Relaxed crystal structures

Zn2MoO5 (Immm), relaxed in r2SCAN:
{"group": "Immm", "cell": {"a": 3.702, "b": 6.539, "c": 8.357}, "sites": [["Zn", "4i", 0, 0, 0.3305], ["Mo", "2b", 0, 0.5, 0.5], ["O", "2a", 0, 0, 0], ["O", "4h", 0, 0.2088, 0.5], ["O", "4j", 0.5, 0, 0.2309]]}

Zn2MoO5 (C2/m), relaxed in r2SCAN:
{"group": "C2/m", "cell": {"a": 9.831, "b": 6.372, "c": 8.022, "beta": 118.41}, "sites": [["Zn", "4e", 0.25, 0.25, 0], ["Zn", "4i", 0.0568, 0, 0.2015], ["Mo", "4i", 0.1026, 0.5, 0.3074], ["O", "4i", 0.1582, 0, 0.0433], ["O", "4i", 0.181, 0.5, 0.1495], ["O", "4i", 0.2496, 0.5, 0.5426], ["O", "8j", 0.9829, 0.274, 0.2589]]}

ZnMoO4 (I-4), no spin, relaxed in r2SCAN:
{"group": "I-4", "cell": {"a": 5.872, "c": 8.47}, "sites": [["Zn", "2a", 0, 0, 0], ["Mo", "2c", 0, 0.5, 0.25], ["O", "8g", 0.0558, 0.2612, 0.1303]]}

Zn2MoO5 (P-1), relaxed in r2SCAN:
{"group": "P-1", "cell": {"a": 7.99, "b": 8.705, "c": 6.209, "alpha": 88.81, "beta": 103.22, "gamma": 107.35}, "sites": [["Zn", "2i", 0.3073, 0.7024, 0.4661], ["Zn", "2i", 0.2302, 0.6818, 0.9544], ["Zn", "2i", 0.0779, 0.3903, 0.6331], ["Zn", "2i", 0.109, 0.9153, 0.172], ["Mo", "2i", 0.3092, 0.0762, 0.7214], ["Mo", "2i", 0.2872, 0.3292, 0.2053], ["O", "2i", 0.1047, 0.1423, 0.1395], ["O", "2i", 0.1174, 0.6959, 0.1938], ["O", "2i", 0.2817, 0.4522, 0.9771], ["O", "2i", 0.2932, 0.9505, 0.9477], ["O", "2i", 0.1252, 0.1586, 0.6735], ["O", "2i", 0.1264, 0.6288, 0.6483], ["O", "2i", 0.2782, 0.4377, 0.4367], ["O", "2i", 0.2954, 0.9611, 0.4832], ["O", "2i", 0.4868, 0.274, 0.2684], ["O", "2i", 0.5153, 0.2353, 0.77]]}

Zn2MoO5 (Ama2), relaxed in r2SCAN:
{"group": "Ama2", "cell": {"a": 10.27, "b": 10.322, "c": 3.673}, "sites": [["Zn", "8c", 0.5586, 0.1435, 0], ["Mo", "4b", 0.25, 0.1627, 0.0143], ["O", "4b", 0.25, 0.7018, 0.0039], ["O", "8c", 0.1228, 0.0426, 0.0001], ["O", "8c", 0.1005, 0.2988, -0.0004]]}

Zn2MoO5 (C2/c), relaxed in r2SCAN:
{"group": "C2/c", "cell": {"a": 14.066, "b": 6.646, "c": 10.443, "beta": 105.19}, "sites": [["Zn", "8f", 0.5131, 0.8002, 0.4652], ["Zn", "8f", 0.1057, 0.4138, 0.8025], ["Mo", "8f", 0.3454, 0.5793, 0.2062], ["O", "8f", 0.4379, 0.5847, 0.3603], ["O", "8f", 0.3633, 0.7943, 0.109], ["O", "8f", 0.2294, 0.5832, 0.2374], ["O", "8f", 0.3562, 0.3588, 0.1199], ["O", "8f", -0.0142, 0.4303, 0.8737]]}

Zn2MoO5 (Pnma), relaxed in r2SCAN:
{"group": "Pbnm", "cell": {"a": 8.034, "b": 8.319, "c": 6.458}, "sites": [["Zn", "4a", 0, 0, 0], ["Zn", "4c", 0.1901, 0.341, 0.25], ["Mo", "4c", 0.1039, 0.3154, 0.75], ["O", "4c", 0.2932, 0.4211, 0.75], ["O", "4c", 0.4183, 0.3962, 0.25], ["O", "4c", 0.5531, -0.039, 0.75], ["O", "8d", 0.1233, 0.222, 0.4933]]}

Zn2MoO5 (P212121), relaxed in r2SCAN:
{"group": "P2_12_12_1", "cell": {"a": 8.171, "b": 8.312, "c": 6.435}, "sites": [["Zn", "4a", 0.2186, 0.0144, 0.0384], ["Zn", "4a", 0.4461, 0.3401, 0.2677], ["Mo", "4a", 0.3405, 0.3154, 0.7679], ["O", "4a", 0.5225, 0.428, 0.7772], ["O", "4a", 0.6697, 0.398, 0.237], ["O", "4a", 0.8192, 0.9552, 0.7374], ["O", "4a", 0.3706, 0.225, 0.5095], ["O", "4a", 0.36, 0.2243, 0.0277]]}

Zn2MoO5 (P21/m), relaxed in r2SCAN:
{"group": "P2_1/m", "cell": {"a": 4.926, "b": 6.341, "c": 7.052, "beta": 99.18}, "sites": [["Zn", "2a", 0, 0, 0], ["Zn", "2e", 0.4552, 0.25, 0.7516], ["Mo", "2e", 0.6245, 0.25, 0.2602], ["O", "2e", 0.289, 0.25, 0.1276], ["O", "2e", 0.5624, 0.25, 0.498], ["O", "2e", 0.7615, 0.25, 0.9534], ["O", "4f", 0.2077, 0.004, 0.7505]]}

Zn2MoO5 (Pnnm), relaxed in r2SCAN:
{"group": "Pnnm", "cell": {"a": 8.994, "b": 8.674, "c": 6.03}, "sites": [["Zn", "4e", 0, 0, 0.2401], ["Zn", "4g", 0.3873, 0.155, 0.5], ["Mo", "4g", 0.2371, 0.2633, 0], ["O", "4g", 0.4976, 0.3445, 0.5], ["O", "4g", 0.4099, 0.3729, 0], ["O", "4g", 0.1138, 0.4233, 0], ["O", "8h", 0.2452, 0.1525, 0.2469]]}

LiZnMoO4F (Pnnm), no spin, relaxed in r2SCAN:
{"group": "Pnnm", "cell": {"a": 8.527, "b": 8.501, "c": 6.094}, "sites": [["Zn", "4e", 0, 0, 0.2559], ["Li", "4g", 0.3632, 0.1331, 0.5], ["Mo", "4g", 0.2392, 0.2463, 0], ["F", "4g", 0.4241, 0.3634, 0.5], ["O", "4g", 0.425, 0.3495, 0], ["O", "4g", 0.0999, 0.3931, 0], ["O", "8h", 0.2156, 0.1278, 0.2377]]}

Zn2MoO5 (C2/c), relaxed in r2SCAN:
{"group": "C2/c", "cell": {"a": 9.526, "b": 5.691, "c": 8.188, "beta": 93.71}, "sites": [["Zn", "8f", 0.8616, 0.3181, 0.1092], ["Mo", "4e", 0, 0.8141, 0.25], ["O", "4e", 0, 0.1487, 0.25], ["O", "8f", 0.0962, 0.6515, 0.4033], ["O", "8f", 0.8419, 0.8135, 0.3847]]}

Zn2MoO5 (Pnma), relaxed in r2SCAN:
{"group": "Pnma", "cell": {"a": 8.361, "b": 6.243, "c": 8.804}, "sites": [["Zn", "4a", 0, 0, 0], ["Zn", "4c", 0.3103, 0.75, 0.1547], ["Mo", "4c", 0.3724, 0.25, 0.1475], ["O", "4c", 0.1115, 0.75, 0.061], ["O", "4c", 0.1857, 0.25, 0.0563], ["O", "4c", 0.5253, 0.25, 1.012], ["O", "8d", 0.383, 0.0122, 0.2601]]}

Zn2MoO5 (C2), relaxed in r2SCAN:
{"group": "C2", "cell": {"a": 4.671, "b": 80.189, "c": 4.821, "beta": 90.43}, "sites": [["Mo", "2a", 0, 0.0508, 0], ["Mo", "2b", 0, 0.0248, 0.5], ["Mo", "2a", 0, 0.1231, 0], ["Mo", "2b", 0, 0.0957, 0.5], ["Mo", "2a", 0, 0.1952, 0], ["Mo", "2b", 0, 0.1678, 0.5], ["Mo", "2a", 0, 0.2673, 0], ["Mo", "2b", 0, 0.2399, 0.5], ["Mo", "2a", 0, 0.3395, 0], ["Mo", "2b", 0, 0.312, 0.5], ["Zn", "2b", 0, 0.5595, 0.5], ["Zn", "2a", 0, 0.5034, 0], ["Zn", "2b", 0, 0.6314, 0.5], ["Zn", "2a", 0, 0.5865, 0], ["Zn", "2b", 0, 0.7036, 0.5], ["Zn", "2a", 0, 0.6587, 0], ["Zn", "2b", 0, 0.7757, 0.5], ["Zn", "2a", 0, 0.7308, 0], ["Zn", "2b", 0, 0.8477, 0.5], ["Zn", "2a", 0, 0.803, 0], ["Zn", "2a", 0, 0.8724, 0], ["Zn", "2a", 0, 0.3917, 0], ["Zn", "2b", 0, 0.8926, 0.5], ["Zn", "2a", 0, 0.9188, 0], ["Zn", "2b", 0, 0.4184, 0.5], ["Zn", "2a", 0, 0.4454, 0], ["Zn", "2b", 0, 0.9446, 0.5], ["Zn", "2a", 0, 0.9714, 0], ["Zn", "2b", 0, 0.4716, 0.5], ["Zn", "2b", 0, 0.9911, 0.5], ["O", "4c", 0.2193, 0.0304, 0.1999], ["O", "4c", 0.221, 0.045, 0.6886], ["O", "4c", 0.254, 0.0646, 0.1558], ["O", "4c", 0.233, 0.0098, 0.6863], ["O", "4c", 0.2181, 0.102, 0.1899], ["O", "4c", 0.2178, 0.1171, 0.6906], ["O", "4c", 0.2554, 0.1367, 0.1582], ["O", "4c", 0.2558, 0.0824, 0.6567], ["O", "4c", 0.2183, 0.1741, 0.1901], ["O", "4c", 0.2178, 0.1892, 0.6907], ["O", "4c", 0.2554, 0.2088, 0.1582], ["O", "4c", 0.2553, 0.1545, 0.6576], ["O", "4c", 0.2183, 0.2463, 0.1901], ["O", "4c", 0.2178, 0.2613, 0.6906], ["O", "4c", 0.2555, 0.2809, 0.158], ["O", "4c", 0.2553, 0.2266, 0.6577], ["O", "4c", 0.2172, 0.3183, 0.1902], ["O", "4c", 0.2214, 0.3334, 0.6947], ["O", "4c", 0.2501, 0.3527, 0.1757], ["O", "4c", 0.2553, 0.2987, 0.6571], ["O", "4c", 0.7529, 0.3792, 0.2653], ["O", "4c", 0.2492, 0.4059, 0.2455], ["O", "4c", 0.753, 0.4322, 0.2491], ["O", "4c", 0.2542, 0.4586, 0.2556], ["O", "4c", 0.7696, 0.485, 0.2265]]}

Zn2MoO5 (Pna21), relaxed in r2SCAN:
{"group": "Pna2_1", "cell": {"a": 8.305, "b": 8.088, "c": 6.452}, "sites": [["Zn", "4a", 0.0157, 0.9811, 0.0384], ["Zn", "4a", 0.3402, 0.1923, 0.2597], ["Mo", "4a", 0.3144, 0.0977, 0.756], ["O", "4a", 0.4222, 0.2845, 0.7398], ["O", "4a", 0.3966, 0.4191, 0.2684], ["O", "4a", 0.9586, 0.5597, 0.7618], ["O", "4a", 0.2204, 0.1125, 0.4988], ["O", "4a", 0.2244, 0.1258, 0.0146]]}

Zn2MoO5 (P21/c), relaxed in r2SCAN:
{"group": "P2_1/a", "cell": {"a": 9.342, "b": 6.494, "c": 8.571, "beta": 120.07}, "sites": [["Zn", "4e", 0.2087, 0.3058, 0.9567], ["Zn", "4e", 0.4267, 0.5252, 0.7604], ["Mo", "4e", 0.3145, 0.0207, 0.7342], ["O", "4e", 0.5158, 0.0292, 0.7671], ["O", "4e", 0.1613, 0.0201, 0.8608], ["O", "4e", 0.1765, 0.0149, 0.5026], ["O", "4e", 0.3304, 0.2892, 0.8176], ["O", "4e", 0.3405, 0.7575, 0.8307]]}

Zn2WO5 (C2/m), no spin, relaxed in r2SCAN:
{"group": "C2/m", "cell": {"a": 9.85, "b": 6.385, "c": 8.041, "beta": 118.4}, "sites": [["Zn", "4e", 0.25, 0.25, 0], ["Zn", "4i", 0.0564, 0, 0.2006], ["W", "4i", 0.1028, 0.5, 0.308], ["O", "4i", 0.1579, 0, 0.0427], ["O", "4i", 0.1805, 0.5, 0.1485], ["O", "4i", 0.2508, 0.5, 0.5445], ["O", "8j", 0.9826, 0.2737, 0.2596]]}

Zn2WO5 (P212121), no spin, relaxed in r2SCAN:
{"group": "P2_12_12_1", "cell": {"a": 8.141, "b": 8.298, "c": 6.493}, "sites": [["Zn", "4a", 0.2155, 0.0168, 0.0419], ["Zn", "4a", 0.4445, 0.3383, 0.2682], ["W", "4a", 0.3371, 0.3114, 0.7681], ["O", "4a", 0.5219, 0.4249, 0.7786], ["O", "4a", 0.6712, 0.3948, 0.2359], ["O", "4a", 0.8208, 0.9562, 0.7375], ["O", "4a", 0.3705, 0.2237, 0.509], ["O", "4a", 0.3593, 0.2231, 0.0295]]}

Zn2MoO5 (P21/c), relaxed in r2SCAN:
{"group": "P2_1/a", "cell": {"a": 7.754, "b": 6.773, "c": 8.218, "beta": 109.02}, "sites": [["Zn", "4e", 0.1779, 0.2987, -0.0053], ["Zn", "4e", 0.1566, 0.5033, 0.3378], ["Mo", "4e", 0.0835, 0.0051, 0.2386], ["O", "4e", 0.2897, -0.0004, 0.4157], ["O", "4e", 0.9104, 0.0146, 0.3304], ["O", "4e", 0.1725, 0.0079, 0.0231], ["O", "4e", 0.0728, 0.2794, 0.1871], ["O", "4e", 0.0635, 0.7284, 0.1932]]}

Zn2MoO5 (C2/c), relaxed in r2SCAN:
{"group": "C2/c", "cell": {"a": 6.749, "b": 8.188, "c": 13.973, "beta": 92.67}, "sites": [["Zn", "4e", 0, 0.0321, 0.25], ["Zn", "4e", 0, 0.6781, 0.25], ["Zn", "8f", 0.1597, 0.1157, 0.5541], ["Mo", "8f", 0.161, 0.3259, 0.102], ["O", "8f", 0.0298, 0.1363, 0.8515], ["O", "8f", 0.0889, 0.2563, 0.4384], ["O", "8f", 0.0922, 0.4939, 0.6553], ["O", "8f", 0.1994, 0.1782, 0.2017], ["O", "8f", 0.2442, 0.1, 0.0143]]}
